Relaxed point defects in InGaO3 (R-3)

Each is one defect in a periodic cell, named by the atoms that it adds and removes. Nearby atoms may have rearranged, and its site needn't be the most stable one. Unless it was free, the lattice is the bulk crystal's, which may come from another functional.

In in place of one O atom (Ga16In17O47, charge +1), loosely relaxed in r2SCAN:
80
Lattice="-5.2265 -9.0526 0 -10.453 0 0 -5.2265 -3.0175 -9.4081" pbc="T T T"
Ga -10.458 -9.098 -9.173
Ga -15.658 -9.045 -9.17
Ga -13.008 -4.51 -9.185
O -11.194 -7.492 -8.364
O -11.514 -10.482 -8.304
O -16.738 -10.348 -8.272
O -8.738 -9.328 -8.305
O -13.93 -9.171 -8.341
O -16.355 -7.304 -8.348
O -14.123 -5.893 -8.346
O -11.282 -4.744 -8.305
O -13.6 -2.91 -8.293
O -8.989 -6.124 -8.247
O -8.642 -2.707 -8.232
In -5.105 -3.115 -7.602
In -7.809 -7.655 -7.499
In -13.054 -7.503 -7.478
In -10.545 -2.963 -7.47
In -7.566 -4.459 -7.345
In -18.313 -10.568 -6.637
In -13.059 -10.451 -6.646
In -10.463 -6.09 -6.643
In -15.551 -6.01 -6.62
O -7.128 -6.036 -5.861
O -9.439 -4.354 -5.889
O -14.976 -10.66 -5.79
O -9.789 -10.705 -5.831
O -17.406 -8.827 -5.827
O -12.152 -8.792 -5.817
O -14.587 -7.665 -5.824
O -9.363 -7.669 -5.807
O -12.379 -6.129 -5.832
O -11.979 -3.111 -5.787
O -14.755 -4.336 -5.681
O -6.955 -3.114 -5.674
Ga -10.438 -9.069 -4.965
Ga -15.649 -9.039 -4.969
Ga -13.011 -4.545 -4.915
Ga -7.878 -4.499 -4.632
Ga -13.031 -7.555 -4.454
Ga -7.833 -7.542 -4.486
Ga -10.431 -2.988 -4.47
Ga -5.214 -3.035 -4.474
O -6.071 -7.723 -3.675
O -11.442 -4.445 -3.656
O -14.093 -8.954 -3.61
O -8.9 -8.925 -3.637
O -11.301 -7.768 -3.604
O -13.7 -5.967 -3.575
O -8.489 -5.973 -3.552
O -3.468 -3.26 -3.58
O -11.092 -1.373 -3.628
O -5.9 -1.419 -3.625
O -6.269 -4.395 -3.506
O -8.786 -3.244 -3.464
In -2.593 -1.5 -3.029
In -10.443 -6.061 -2.755
In -5.181 -6.048 -2.766
In -7.811 -1.508 -2.763
In -10.424 -9.072 -1.968
In -15.667 -9.036 -1.993
In -13.06 -4.54 -1.962
In -7.758 -4.56 -1.807
O -7.203 -9.1 -1.282
O -12.008 -2.828 -1.296
O -4.168 -1.727 -1.227
O -12.345 -9.15 -1.127
O -14.782 -7.362 -1.109
O -9.584 -7.354 -1.098
O -6.748 -6.22 -1.13
O -11.99 -6.116 -1.092
O -9.714 -4.694 -1.132
O -4.522 -4.665 -1.109
O -6.956 -2.783 -1.097
O -9.42 -1.573 -1.054
Ga -10.334 -3.109 -0.369
Ga -13.037 -7.536 -0.252
Ga -2.555 -1.574 -0.271
Ga -7.847 -7.541 -0.231
Ga -5.22 -3.074 -0.224

In in place of one O atom (Ga16In17O47, charge +2, atomic moments summing to 0.8 μB), loosely relaxed in r2SCAN:
80
Lattice="-5.2265 -9.0526 0 -10.453 0 0 -5.2265 -3.0175 -9.4081" pbc="T T T"
Ga -15.666 -9.053 -9.167
Ga -10.446 -9.094 -9.171
Ga -13.03 -4.513 -9.178
O -8.605 -2.954 -8.386
O -11.531 -10.49 -8.29
O -16.729 -10.381 -8.287
O -13.92 -9.253 -8.319
O -8.734 -9.323 -8.302
O -11.105 -7.453 -8.328
O -16.352 -7.322 -8.296
O -14.151 -5.895 -8.311
O -8.817 -5.92 -8.328
O -11.28 -4.759 -8.318
O -13.627 -2.915 -8.289
In -5.097 -3.057 -7.563
In -7.832 -7.634 -7.516
In -13.023 -7.52 -7.509
In -10.508 -2.981 -7.488
In -7.413 -4.466 -7.257
In -18.271 -10.555 -6.628
In -13.046 -10.45 -6.632
In -15.522 -6.111 -6.559
In -10.461 -6.042 -6.647
O -9.336 -7.628 -5.854
O -12.391 -6.124 -5.852
O -9.404 -4.363 -5.883
O -14.965 -10.695 -5.827
O -9.77 -10.696 -5.844
O -17.385 -8.813 -5.83
O -12.12 -8.782 -5.843
O -14.548 -7.746 -5.834
O -7.083 -6.034 -5.798
O -14.802 -4.319 -5.778
O -11.967 -3.135 -5.811
O -6.949 -3.081 -5.647
Ga -15.644 -9.073 -4.956
Ga -10.419 -9.048 -4.991
Ga -13.04 -4.541 -4.944
Ga -7.873 -4.508 -4.605
Ga -13.028 -7.561 -4.464
Ga -7.816 -7.543 -4.481
Ga -10.432 -3.01 -4.478
Ga -5.224 -3.013 -4.467
O -8.897 -8.927 -3.666
O -14.089 -8.966 -3.609
O -11.294 -7.746 -3.631
O -6.067 -7.736 -3.649
O -13.725 -5.955 -3.615
O -11.464 -4.424 -3.629
O -3.468 -3.259 -3.628
O -11.092 -1.393 -3.636
O -5.914 -1.401 -3.638
O -8.488 -5.977 -3.53
O -6.264 -4.385 -3.499
O -8.791 -3.255 -3.461
In -2.596 -1.502 -3.014
In -10.453 -6.044 -2.753
In -5.183 -6.044 -2.753
In -7.822 -1.518 -2.756
In -15.674 -9.046 -1.986
In -10.459 -9.039 -2.007
In -13.054 -4.516 -1.97
In -7.798 -4.569 -1.813
O -4.251 -1.719 -1.29
O -7.209 -9.125 -1.247
O -12.099 -2.782 -1.151
O -12.361 -9.157 -1.121
O -14.795 -7.361 -1.098
O -9.582 -7.35 -1.107
O -6.745 -6.189 -1.095
O -12.001 -6.113 -1.094
O -9.742 -4.686 -1.091
O -4.512 -4.643 -1.1
O -6.999 -2.8 -1.083
O -9.441 -1.583 -1.04
Ga -13.039 -7.539 -0.264
Ga -7.844 -7.54 -0.259
Ga -10.371 -3.095 -0.329
Ga -5.264 -3.063 -0.266
Ga -2.755 -1.506 -0.237
